Relaxed structures from a DFT study of a vacancy of B in BN (P63/mmc); at the measured lattice

They can include metastable forms, forms that only their symmetry keeps from distorting, and reference structures, such as a clean host or a free molecule. Many lattices were held, and may come from another functional. Learned potentials proposed many of the starting structures, and made any amorphous part.

A supercell with the defect (83 B and 84 N atoms, charge -1, net moment 2 μB), relaxed in HSE06:
167
Lattice="-8.764 6.5056 -6.661 -8.764 6.5056 6.661 8.764 6.5056 -6.661" pbc="T T T"
N 0.002 11.575 -11.672
B -1.249 12.296 -11.67
N -1.25 13.743 -11.664
B -6.262 9.383 -8.328
B -3.757 9.384 -8.328
B -1.253 9.386 -8.328
B 1.249 9.387 -8.329
B 3.752 9.386 -8.329
N -5.008 10.105 -8.328
N -2.504 10.108 -8.328
N -0.002 10.11 -8.329
N 2.5 10.11 -8.328
B -5.011 11.552 -8.327
B -2.506 11.554 -8.327
B -0.002 11.555 -8.329
N -6.258 12.266 -8.326
N -3.754 12.273 -8.326
N -1.252 12.277 -8.328
B -6.265 13.735 -8.326
B -3.759 13.723 -8.326
B -1.255 13.724 -8.328
N -4.998 14.438 -8.325
N -2.501 14.445 -8.328
B -5.025 15.886 -8.327
N -6.194 16.651 -8.328
N -6.259 5.069 -5.011
N -3.755 5.069 -5.003
N -1.251 5.069 -4.995
N 1.253 5.07 -4.992
N 3.758 5.069 -4.995
N 6.262 5.069 -5.003
B -7.511 5.79 -5.014
B -5.009 5.791 -5.009
B -2.504 5.792 -4.997
B 0.001 5.795 -4.988
B 2.506 5.794 -4.988
B 5.01 5.792 -4.997
N -7.511 7.238 -5.006
N -5.007 7.238 -5.003
N -2.503 7.237 -4.995
N 0.001 7.238 -4.986
N 2.506 7.238 -4.986
N 5.01 7.237 -4.995
B -8.762 7.96 -5.005
B -6.259 7.96 -5.005
B -3.755 7.96 -4.997
B -1.25 7.961 -4.984
B 1.253 7.964 -4.971
B 3.756 7.961 -4.984
B 6.261 7.96 -4.997
N -8.763 9.407 -5.002
N -6.259 9.407 -5.002
N -3.754 9.406 -4.996
N -1.251 9.406 -4.987
N 1.253 9.406 -4.99
N 3.757 9.406 -4.987
B -10.015 10.13 -5
B -7.511 10.131 -5.005
B -5.006 10.13 -5
B -2.501 10.128 -4.989
B 0.004 10.127 -4.971
B 2.502 10.127 -4.971
N -10.015 11.575 -5.002
N -7.511 11.575 -5.006
N -5.006 11.575 -5.002
N -2.502 11.574 -4.993
N 0.002 11.575 -4.985
B -8.763 12.3 -5.01
B -6.259 12.3 -5.01
B -3.754 12.298 -4.999
B -1.249 12.296 -4.987
N -8.763 13.743 -5.01
N -6.258 13.743 -5.011
N -3.754 13.743 -5.002
N -1.25 13.743 -4.994
B -10.014 14.467 -5.013
B -7.511 14.469 -5.025
B -5.008 14.467 -5.013
B -2.503 14.466 -4.999
N -10.015 15.911 -5.01
N -7.511 15.912 -5.005
N -5.007 15.911 -5.01
B -8.76 16.633 -5.025
B -6.261 16.633 -5.024
B -2.508 2.878 -1.667
B -0.003 2.877 -1.667
N -3.762 3.602 -1.667
N -1.258 3.599 -1.667
N 1.249 3.598 -1.667
B -6.263 5.049 -1.667
B -3.759 5.048 -1.666
B -1.254 5.047 -1.665
B 1.249 5.048 -1.666
N -7.515 5.772 -1.667
N -5.013 5.772 -1.667
N -2.511 5.767 -1.665
N -0.007 5.76 -1.665
B -7.515 7.218 -1.668
B -5.011 7.218 -1.667
B -2.506 7.217 -1.665
B 0 7.23 -1.665
N -8.765 7.941 -1.668
N -6.264 7.941 -1.668
N -3.764 7.939 -1.666
N -1.267 7.932 -1.664
N 1.249 7.859 -1.666
B -11.271 9.387 -1.667
B -8.766 9.387 -1.668
B -6.263 9.387 -1.668
B -3.759 9.387 -1.667
B -1.24 9.381 -1.666
N -12.511 10.11 -1.667
N -10.014 10.111 -1.668
N -7.514 10.11 -1.668
N -5.015 10.11 -1.668
N -2.518 10.11 -1.667
N -0.071 10.146 -1.666
B -15.037 11.542 -1.668
B 0.008 11.542 -1.669
B -12.523 11.553 -1.668
B -10.018 11.556 -1.668
B -7.515 11.556 -1.668
B -5.012 11.556 -1.668
B -2.506 11.553 -1.668
N -13.767 12.283 -1.669
N -11.265 12.279 -1.668
N -8.765 12.279 -1.668
N -6.264 12.279 -1.668
N -3.764 12.279 -1.668
N -1.262 12.283 -1.669
B -13.773 13.72 -1.668
B -11.268 13.722 -1.668
B -8.765 13.724 -1.668
B -6.264 13.724 -1.668
B -3.761 13.722 -1.668
B -1.257 13.72 -1.668
N -15.024 14.447 -1.668
N -12.518 14.446 -1.668
N -10.016 14.447 -1.668
N -7.515 14.447 -1.668
N -5.014 14.447 -1.668
N -2.512 14.447 -1.668
N -2.503 2.9 1.665
B -3.757 3.623 1.672
N -6.259 5.069 1.676
N -3.755 5.069 1.668
B -7.511 5.79 1.68
B -5.009 5.791 1.674
B -2.504 5.792 1.662
N -7.511 7.238 1.67
N -5.007 7.238 1.667
N -2.503 7.237 1.659
B -8.762 7.96 1.669
B -6.259 7.961 1.669
B -3.755 7.96 1.662
N -11.267 9.406 1.66
N -8.763 9.407 1.666
N -6.259 9.407 1.665
N -3.755 9.406 1.66
B -12.521 10.128 1.653
B -10.015 10.13 1.664
B -7.511 10.131 1.668
B -5.006 10.13 1.664
B -2.501 10.128 1.653
N -7.515 5.782 4.991
B -7.515 7.213 4.992
N -8.769 7.941 4.993
